Relaxed crystal structures

Tl5Se2Br (I4/mcm), relaxed in HSE06+D3:
{"group": "I4/mcm", "cell": {"a": 8.516, "c": 12.768}, "sites": [["Tl", "4c", 0, 0, 0], ["Tl", "16l", 0.1473, 0.6473, 0.1472], ["Se", "8h", 0.343, 0.843, 0], ["Br", "4a", 0, 0, 0.25]]}

TlSn2Br5 (I4/mcm), relaxed in HSE06+D3:
{"group": "I4/mcm", "cell": {"a": 8.262, "c": 14.49}, "sites": [["Tl", "4a", 0, 0, 0.25], ["Sn", "8h", 0.3258, 0.8258, 0], ["Br", "4c", 0, 0, 0], ["Br", "16l", 0.1581, 0.6581, 0.1352]]}

KLa2I5 (I4/mcm), relaxed in HSE06+D3:
{"group": "I4/mcm", "cell": {"a": 8.638, "c": 14.979}, "sites": [["K", "4a", 0, 0, 0.25], ["La", "8h", 0.3567, 0.8567, 0], ["I", "4c", 0, 0, 0], ["I", "16l", 0.1518, 0.6518, 0.1433]]}

CsLa2I5 (I4/mcm), relaxed in HSE06+D3:
{"group": "I4/mcm", "cell": {"a": 8.735, "c": 15.535}, "sites": [["Cs", "4a", 0, 0, 0.25], ["La", "8h", 0.3567, 0.8567, 0], ["I", "4c", 0, 0, 0], ["I", "16l", 0.1494, 0.6494, 0.1366]]}

CsLa2Br5 (I4/mcm), relaxed in r2SCAN:
{"group": "I4/mcm", "cell": {"a": 8.331, "c": 15.955}, "sites": [["Cs", "4a", 0, 0, 0.25], ["La", "8h", 0.3532, 0.8532, 0], ["Br", "4c", 0, 0, 0], ["Br", "16l", 0.1494, 0.6494, 0.1269]]}

CsLa2Br4Cl (I4/mcm), relaxed in r2SCAN:
{"group": "I4/mcm", "cell": {"a": 8.097, "c": 16.514}, "sites": [["Cs", "4a", 0, 0, 0.25], ["La", "8h", 0.3495, 0.8495, 0], ["Cl", "4c", 0, 0, 0], ["Br", "16l", 0.1514, 0.6514, 0.1264]]}

CsLa2I4Cl (I4/mcm), relaxed in HSE06+D3:
{"group": "I4/mcm", "cell": {"a": 8.355, "c": 16.229}, "sites": [["Cs", "4a", 0, 0, 0.25], ["La", "8h", 0.3509, 0.8509, 0], ["Cl", "4c", 0, 0, 0], ["I", "16l", 0.152, 0.652, 0.1349]]}

CsLa2I4Br (I4/mcm), relaxed in HSE06+D3:
{"group": "I4/mcm", "cell": {"a": 8.538, "c": 15.758}, "sites": [["Cs", "4a", 0, 0, 0.25], ["La", "8h", 0.3536, 0.8536, 0], ["Br", "4c", 0, 0, 0], ["I", "16l", 0.1507, 0.6507, 0.1361]]}

RbLa2I4Br (I4/mcm), relaxed in HSE06+D3:
{"group": "I4/mcm", "cell": {"a": 8.456, "c": 15.439}, "sites": [["Rb", "4a", 0, 0, 0.25], ["La", "8h", 0.3534, 0.8534, 0], ["Br", "4c", 0, 0, 0], ["I", "16l", 0.1522, 0.6522, 0.1406]]}

RbLa2Br4Cl (I4/mcm), relaxed in r2SCAN:
{"group": "I4/mcm", "cell": {"a": 8.054, "c": 15.695}, "sites": [["Rb", "4a", 0, 0, 0.25], ["La", "8h", 0.3494, 0.8494, 0], ["Cl", "4c", 0, 0, 0], ["Br", "16l", 0.1525, 0.6525, 0.1341]]}

CsLa2I5 (P4/mbm), relaxed in HSE06+D3:
{"group": "P4/mbm", "cell": {"a": 8.655, "c": 8.349}, "sites": [["Cs", "2b", 0, 0, 0.5], ["La", "4g", 0.3563, 0.8563, 0], ["I", "2a", 0, 0, 0], ["I", "8k", 0.1507, 0.6507, 0.2574]]}

CsLa2I5 (Cmcm), relaxed in HSE06+D3:
{"group": "Cmcm", "cell": {"a": 4.273, "b": 16.247, "c": 18.758}, "sites": [["Cs", "4c", 0, 0.5334, 0.25], ["La", "8f", 0, 0.2751, 0.0821], ["I", "8f", 0, 0.6246, 0.0661], ["I", "8f", 0, 0.9125, 0.1257], ["I", "4c", 0, 0.2244, 0.25]]}
